Relaxed point defects in Ca2Y3Ge3 (P63/mcm)

Each is one defect in a periodic cell, named by the atoms that it adds and removes. Nearby atoms may have rearranged, and its site needn't be the most stable one. Unless it was free, the lattice is the bulk crystal's, which may come from another functional.

One Ca vacancy (Ca11Ge18Y18), relaxed in PBEsol:
47
Lattice="8.5268 0 -6.347 -4.2634 7.3844 -6.347 4.2634 7.3844 6.347" pbc="T T T"
Y 2.041 7.375 -7.953
Y 5.376 9.384 -8.016
Ge 6.908 11.967 -7.991
Ge 6.891 2.711 -7.933
Ge -1.027 7.393 -7.915
Ge 7.429 7.446 -7.933
Y 5.468 5.344 -7.774
Ca 0 4.923 -6.283
Ca 0.065 9.809 -6.347
Y 7.362 2.064 -4.92
Y 6.633 7.361 -4.92
Ge 5.793 4.612 -4.761
Ge 5.889 10.183 -4.779
Ge 1.611 11.962 -4.779
Ge 1.617 2.803 -4.703
Y 3.088 5.421 -4.678
Y -1.976 7.348 -4.678
Ge 1.027 7.383 -4.703
Y 3.16 9.314 -4.741
Y 7.408 12.849 -4.741
Ca 8.527 4.923 -3.449
Ca 4.263 2.447 -3.174
Ca 0.013 9.853 -3.174
Ca 8.514 9.853 -3.174
Ca 4.263 12.307 -3.174
Ca 0 4.923 -2.898
Y 5.438 5.421 -1.669
Y 10.503 7.348 -1.669
Ge 6.909 2.803 -1.644
Ge 2.734 4.612 -1.586
Ge 7.5 7.383 -1.644
Y 5.367 9.314 -1.606
Ge 2.638 10.183 -1.568
Ge 6.916 11.962 -1.568
Y 1.119 12.849 -1.606
Y 1.164 2.064 -1.427
Y 1.894 7.361 -1.427
Ca 8.527 4.923 -0.064
Ca 8.462 9.809 0
Ca 0 9.92 0
Y 3.058 5.344 1.427
Ge 1.636 2.711 1.586
Ge 1.098 7.446 1.586
Y 6.486 7.375 1.606
Ge 9.553 7.393 1.568
Ge 1.619 11.967 1.644
Y 3.151 9.384 1.669

One Y vacancy (Ca12Ge18Y17, net moment 0.1 μB), relaxed in PBEsol:
47
Lattice="8.5268 0 -6.347 -4.2634 7.3844 -6.347 4.2634 7.3844 6.347" pbc="T T T"
Ge -1.025 7.384 -8.18
Ge 6.901 2.806 -7.976
Ge 6.901 11.962 -7.976
Ge 2.643 4.598 -7.887
Y 5.404 5.42 -7.936
Y 5.404 9.349 -7.936
Ge 2.643 10.17 -7.887
Y 1.999 7.384 -7.835
Ge 7.523 7.384 -7.695
Ca -0.177 5.108 -6.31
Ca -0.177 9.661 -6.31
Y 7.41 1.985 -4.77
Ge 1.583 2.815 -4.787
Ge 5.889 4.574 -4.775
Y 3.13 5.334 -4.767
Ge 1.267 7.384 -4.768
Ge 9.535 7.384 -4.786
Y 3.13 9.434 -4.767
Ge 5.889 10.195 -4.775
Ge 1.583 11.954 -4.787
Y 7.41 12.784 -4.77
Y 6.503 7.384 -4.742
Ca 4.307 2.464 -3.179
Ca 8.496 4.918 -3.181
Ca -0.105 5.109 -3.211
Ca -0.105 9.66 -3.211
Ca 8.496 9.851 -3.181
Ca 4.307 12.305 -3.179
Y 1.112 1.971 -1.71
Y 10.539 7.384 -1.673
Y 1.112 12.798 -1.71
Ge 2.633 4.56 -1.621
Y 2.06 7.384 -1.607
Ge 7.476 7.384 -1.592
Ge 2.633 10.209 -1.621
Y 5.377 5.39 -1.516
Y 5.377 9.379 -1.516
Ca 0.033 4.876 -0.006
Ca 8.551 4.957 -0.01
Ca 8.551 9.812 -0.01
Ca 0.033 9.893 -0.006
Ge 1.575 2.817 1.627
Y 3.12 5.415 1.573
Y 6.461 7.384 1.551
Ge 9.593 7.384 1.591
Y 3.12 9.354 1.573
Ge 1.575 11.952 1.627

One Ge vacancy (Ca12Ge17Y18), relaxed in PBEsol:
47
Lattice="8.5268 0 -6.347 -4.2634 7.3844 -6.347 4.2634 7.3844 6.347" pbc="T T T"
Y 2.123 7.384 -8.102
Y 5.343 5.507 -7.952
Y 5.343 9.261 -7.952
Ge 6.89 2.845 -7.936
Ge -0.958 7.384 -7.889
Ge 6.89 11.923 -7.936
Ca 8.522 4.923 -6.343
Ca 8.522 9.845 -6.343
Y 7.437 1.885 -4.786
Ge 1.652 2.875 -4.757
Ge 5.898 4.538 -4.764
Y 3.234 5.498 -4.773
Y -2.237 7.384 -4.751
Y 6.431 7.384 -4.772
Y 3.234 9.27 -4.773
Ge 5.898 10.231 -4.764
Ge 1.652 11.894 -4.757
Y 7.437 12.884 -4.786
Ge 9.524 7.384 -4.747
Ca 4.257 2.467 -3.175
Ca 0.007 4.922 -3.15
Ca 8.522 4.923 -3.171
Ca 0.007 9.847 -3.15
Ca 8.522 9.846 -3.171
Ca 4.257 12.302 -3.175
Y 1.091 1.883 -1.562
Ge 6.873 2.842 -1.59
Ge 2.612 4.541 -1.58
Y 5.341 5.509 -1.594
Ge -0.959 7.384 -1.637
Ge 7.542 7.384 -1.587
Y 10.608 7.384 -1.575
Y 5.341 9.26 -1.594
Ge 2.612 10.228 -1.58
Ge 6.873 11.927 -1.59
Y 1.091 12.886 -1.562
Y 2.11 7.384 -1.433
Ca 4.268 2.465 -0.021
Ca 8.521 4.924 -0.007
Ca 8.521 9.845 -0.007
Ca 4.268 12.304 -0.021
Ge 1.656 2.839 1.587
Y 3.182 5.483 1.621
Y 6.443 7.384 1.596
Ge 9.502 7.384 1.576
Y 3.182 9.286 1.621
Ge 1.656 11.93 1.587
